Relaxed structures from a DFT study of XeF2 adsorbed on bare θ-TaN(0001), ending in Ta

They can include metastable forms and reference structures, such as a clean host or a free molecule. Learned potentials proposed many of the starting structures, and made any amorphous part.

A slab (F2N36Ta48Xe), relaxed in r2SCAN+rVV10 with the first 36 atoms held:
87
Lattice="10.1499 0 0 -5.0749 8.79 0 0 0 30" pbc="T T F"
Ta 0 0 5
Ta 5.075 0 5
Ta 2.537 1.465 5
Ta 7.612 1.465 5
Ta 0 2.93 5
Ta 5.075 2.93 5
Ta -2.537 4.395 5
Ta 2.537 4.395 5
Ta 0 5.86 5
Ta 5.075 5.86 5
Ta -2.537 7.325 5
Ta 2.537 7.325 5
N 3.383 0 6.44
N 8.458 0 6.44
N 0.846 1.465 6.44
N 5.921 1.465 6.44
N -1.692 2.93 6.44
N 3.383 2.93 6.44
N 0.846 4.395 6.44
N 5.921 4.395 6.44
N -1.692 5.86 6.44
N 3.383 5.86 6.44
N -4.229 7.325 6.44
N 0.846 7.325 6.44
Ta 0 0 7.88
Ta 5.075 0 7.88
Ta 2.537 1.465 7.88
Ta 7.612 1.465 7.88
Ta 0 2.93 7.88
Ta 5.075 2.93 7.88
Ta -2.537 4.395 7.88
Ta 2.537 4.395 7.88
Ta 0 5.86 7.88
Ta 5.075 5.86 7.88
Ta -2.537 7.325 7.88
Ta 2.537 7.325 7.88
N 3.381 0.002 9.325
N 0.845 1.465 9.328
N 5.922 1.464 9.325
N -1.69 2.929 9.324
N 3.381 2.929 9.324
N 0.844 4.393 9.328
N 5.922 4.394 9.325
N -1.692 5.861 9.325
N 3.381 5.856 9.325
N -4.23 7.326 9.325
N 0.845 7.323 9.325
N 3.383 8.787 9.325
Ta 5.075 0.002 10.765
Ta 2.536 1.468 10.772
Ta 7.616 1.461 10.766
Ta -0.002 2.93 10.773
Ta 5.079 2.93 10.764
Ta -2.534 4.398 10.766
Ta 2.536 4.391 10.772
Ta -0.002 5.861 10.77
Ta 5.075 5.858 10.765
Ta -2.54 7.332 10.768
Ta 2.535 7.318 10.769
Ta 5.073 8.788 10.771
N 3.389 0.007 12.182
N 0.838 1.462 12.213
N 5.925 1.464 12.179
N 3.396 2.929 12.184
N 8.456 2.929 12.185
N 0.838 4.396 12.213
N 5.926 4.393 12.178
N -1.693 5.87 12.182
N 3.389 5.851 12.183
N 0.837 7.326 12.185
N 5.913 7.322 12.185
N 3.383 8.779 12.183
Ta 2.592 1.446 13.641
Ta 7.586 1.47 13.637
Ta -0.047 2.931 13.637
Ta 5.056 2.927 13.641
Ta 2.59 4.412 13.642
Ta 7.584 4.388 13.637
Ta -0.015 5.887 13.644
Ta 5.07 5.866 13.643
Ta -2.522 7.289 13.643
Ta 2.555 7.358 13.644
Ta -0.005 8.777 13.644
Ta 5.064 8.764 13.645
F 0.868 1.484 14.996
F 0.867 4.362 14.996
Xe 2.821 2.917 17.773

A slab (F2N36Ta48Xe), relaxed in r2SCAN+rVV10 with the first 36 atoms held:
87
Lattice="10.1499 0 0 -5.0749 8.79 0 0 0 30" pbc="T T F"
Ta 0 0 5
Ta 5.075 0 5
Ta 2.537 1.465 5
Ta 7.612 1.465 5
Ta 0 2.93 5
Ta 5.075 2.93 5
Ta -2.537 4.395 5
Ta 2.537 4.395 5
Ta 0 5.86 5
Ta 5.075 5.86 5
Ta -2.537 7.325 5
Ta 2.537 7.325 5
N 3.383 0 6.44
N 8.458 0 6.44
N 0.846 1.465 6.44
N 5.921 1.465 6.44
N -1.692 2.93 6.44
N 3.383 2.93 6.44
N 0.846 4.395 6.44
N 5.921 4.395 6.44
N -1.692 5.86 6.44
N 3.383 5.86 6.44
N -4.229 7.325 6.44
N 0.846 7.325 6.44
Ta 0 0 7.88
Ta 5.075 0 7.88
Ta 2.537 1.465 7.88
Ta 7.612 1.465 7.88
Ta 0 2.93 7.88
Ta 5.075 2.93 7.88
Ta -2.537 4.395 7.88
Ta 2.537 4.395 7.88
Ta 0 5.86 7.88
Ta 5.075 5.86 7.88
Ta -2.537 7.325 7.88
Ta 2.537 7.325 7.88
N 8.458 0.001 9.324
N 0.848 1.463 9.325
N 5.92 1.464 9.328
N 3.383 2.926 9.325
N 8.456 2.929 9.325
N 0.845 4.394 9.324
N 5.918 4.394 9.324
N -1.694 5.859 9.325
N 3.383 5.861 9.325
N 0.847 7.325 9.325
N 5.92 7.324 9.328
N -1.692 8.788 9.325
Ta 0.002 0.001 10.77
Ta 2.54 1.46 10.773
Ta 7.613 1.468 10.769
Ta 0.001 2.93 10.764
Ta 5.072 2.929 10.77
Ta 2.536 4.394 10.765
Ta 7.607 4.395 10.769
Ta 0 5.859 10.764
Ta 5.072 5.861 10.77
Ta -2.537 7.322 10.77
Ta 2.54 7.329 10.769
Ta 0.002 8.788 10.77
N 8.466 0.014 12.186
N 0.845 1.467 12.185
N 5.921 1.464 12.206
N -1.689 2.928 12.181
N 3.38 2.931 12.185
N 0.845 4.395 12.185
N 5.904 4.395 12.187
N -1.688 5.861 12.181
N 3.381 5.855 12.181
N 0.843 7.32 12.181
N 5.92 7.325 12.206
N -1.684 8.776 12.189
Ta 10.119 0.028 13.641
Ta 7.65 1.452 13.645
Ta -0.012 2.92 13.635
Ta 5.066 2.971 13.643
Ta -2.507 4.393 13.638
Ta 2.546 4.397 13.635
Ta 5.065 5.823 13.645
Ta -0.006 5.864 13.637
Ta -2.496 7.334 13.642
Ta 2.52 7.293 13.639
Ta -0.027 8.757 13.641
Ta 2.519 1.493 13.66
F 5.901 1.447 14.999
F 5.917 7.314 14.998
Xe 2.618 1.384 17.156

A slab (F2N36Ta48Xe), relaxed in rev-vdW-DF2 with the first 36 atoms held:
87
Lattice="10.1844 0 0 -5.0922 8.8199 0 0 0 30.102" pbc="T T F"
Ta 0 0 5.017
Ta 5.092 0 5.017
Ta 2.546 1.47 5.017
Ta 7.638 1.47 5.017
Ta 0 2.94 5.017
Ta 5.092 2.94 5.017
Ta -2.546 4.41 5.017
Ta 2.546 4.41 5.017
Ta 0 5.88 5.017
Ta 5.092 5.88 5.017
Ta -2.546 7.35 5.017
Ta 2.546 7.35 5.017
N 3.394 0 6.462
N 8.487 0 6.462
N 0.849 1.47 6.462
N 5.941 1.47 6.462
N -1.698 2.94 6.462
N 3.395 2.94 6.462
N 0.849 4.41 6.462
N 5.941 4.41 6.462
N -1.698 5.88 6.462
N 3.394 5.88 6.462
N -4.243 7.35 6.462
N 0.849 7.35 6.462
Ta 0 0 7.907
Ta 5.092 0 7.907
Ta 2.546 1.47 7.907
Ta 7.638 1.47 7.907
Ta 0 2.94 7.907
Ta 5.092 2.94 7.907
Ta -2.546 4.41 7.907
Ta 2.546 4.41 7.907
Ta 0 5.88 7.907
Ta 5.092 5.88 7.907
Ta -2.546 7.35 7.907
Ta 2.546 7.35 7.907
N 8.487 0.001 9.356
N 0.85 1.468 9.357
N 5.941 1.47 9.36
N 3.395 2.937 9.357
N 8.485 2.94 9.357
N 0.848 4.409 9.356
N 5.939 4.41 9.356
N -1.699 5.879 9.357
N 3.395 5.881 9.357
N -4.244 7.35 9.359
N 0.85 7.351 9.357
N -1.697 8.818 9.356
Ta 0.002 0.001 10.805
Ta 2.548 1.465 10.808
Ta 7.638 1.473 10.805
Ta 0 2.94 10.801
Ta 5.089 2.939 10.806
Ta 2.545 4.409 10.801
Ta 7.633 4.41 10.806
Ta 0 5.879 10.801
Ta 5.089 5.881 10.805
Ta -2.546 7.347 10.806
Ta 2.548 7.354 10.806
Ta 0.002 8.818 10.805
N 8.494 0.013 12.228
N 0.848 1.471 12.226
N 5.941 1.47 12.246
N -1.695 2.938 12.224
N 3.393 2.941 12.227
N 0.848 4.409 12.229
N 5.924 4.41 12.229
N -1.695 5.881 12.224
N 3.393 5.876 12.224
N 0.845 7.346 12.224
N 5.94 7.35 12.246
N -1.69 8.807 12.231
Ta 10.154 0.028 13.685
Ta 2.528 1.497 13.694
Ta 7.676 1.458 13.688
Ta -0.01 2.929 13.679
Ta 5.083 2.98 13.686
Ta -2.516 4.408 13.681
Ta 2.555 4.41 13.679
Ta 5.082 5.842 13.688
Ta -0.007 5.885 13.681
Ta 2.529 7.319 13.682
Ta -2.506 7.36 13.686
Ta -0.028 8.788 13.685
F 5.923 1.451 15.064
F 5.935 7.336 15.063
Xe 2.62 1.376 17.368

A slab (F2N36Ta48Xe), relaxed in vdW-DF2 with the first 36 atoms held:
87
Lattice="10.427 0 0 -5.2135 9.03 0 0 0 30.819" pbc="T T F"
Ta 0 0 5.137
Ta 5.214 0 5.137
Ta 2.606 1.505 5.137
Ta 7.82 1.505 5.137
Ta 0 3.01 5.137
Ta 5.214 3.01 5.137
Ta -2.606 4.515 5.137
Ta 2.606 4.515 5.137
Ta 0 6.02 5.137
Ta 5.213 6.02 5.137
Ta -2.606 7.525 5.137
Ta 2.606 7.525 5.137
N 3.475 0 6.616
N 8.689 0 6.616
N 0.869 1.505 6.616
N 6.083 1.505 6.616
N -1.738 3.01 6.616
N 3.475 3.01 6.616
N 0.869 4.515 6.616
N 6.083 4.515 6.616
N -1.738 6.02 6.616
N 3.475 6.02 6.616
N -4.345 7.525 6.616
N 0.869 7.525 6.616
Ta 0 0 8.095
Ta 5.214 0 8.095
Ta 2.606 1.505 8.095
Ta 7.82 1.505 8.095
Ta 0 3.01 8.095
Ta 5.214 3.01 8.095
Ta -2.606 4.515 8.095
Ta 2.606 4.515 8.095
Ta 0 6.02 8.095
Ta 5.213 6.02 8.095
Ta -2.606 7.525 8.095
Ta 2.606 7.525 8.095
N 8.69 0.001 9.579
N 0.87 1.503 9.579
N 6.082 1.505 9.583
N 3.476 3.007 9.579
N 8.686 3.01 9.579
N 0.868 4.514 9.579
N 6.08 4.514 9.579
N -1.74 6.019 9.579
N 3.476 6.022 9.579
N -4.345 7.524 9.583
N 0.87 7.526 9.579
N -1.737 9.028 9.579
Ta 0.003 0.002 11.064
Ta 2.61 1.499 11.065
Ta 7.82 1.509 11.064
Ta 0 3.011 11.059
Ta 5.21 3.008 11.064
Ta 2.605 4.515 11.059
Ta 7.813 4.515 11.065
Ta 0 6.019 11.059
Ta 5.21 6.022 11.065
Ta -2.607 7.521 11.064
Ta 2.61 7.531 11.065
Ta 0.004 9.028 11.064
N 8.701 0.021 12.513
N 0.867 1.507 12.508
N 6.082 1.504 12.536
N -1.735 3.008 12.508
N 3.473 3.013 12.508
N 0.868 4.514 12.512
N 6.057 4.514 12.514
N -1.734 6.02 12.508
N 3.473 6.015 12.508
N 0.866 7.52 12.508
N 6.081 7.525 12.536
N -1.726 9.008 12.514
Ta 10.39 0.036 14.02
Ta 2.585 1.538 14.017
Ta 7.869 1.491 14.022
Ta -0.008 2.998 14.012
Ta 5.2 3.059 14.021
Ta -2.569 4.513 14.015
Ta 2.614 4.513 14.011
Ta -0.007 6.024 14.012
Ta 5.198 5.971 14.021
Ta -2.557 7.538 14.02
Ta 2.585 7.488 14.016
Ta -0.036 8.99 14.019
F 6.065 1.487 15.417
F 6.076 7.509 15.416
Xe 2.886 1.356 18.236
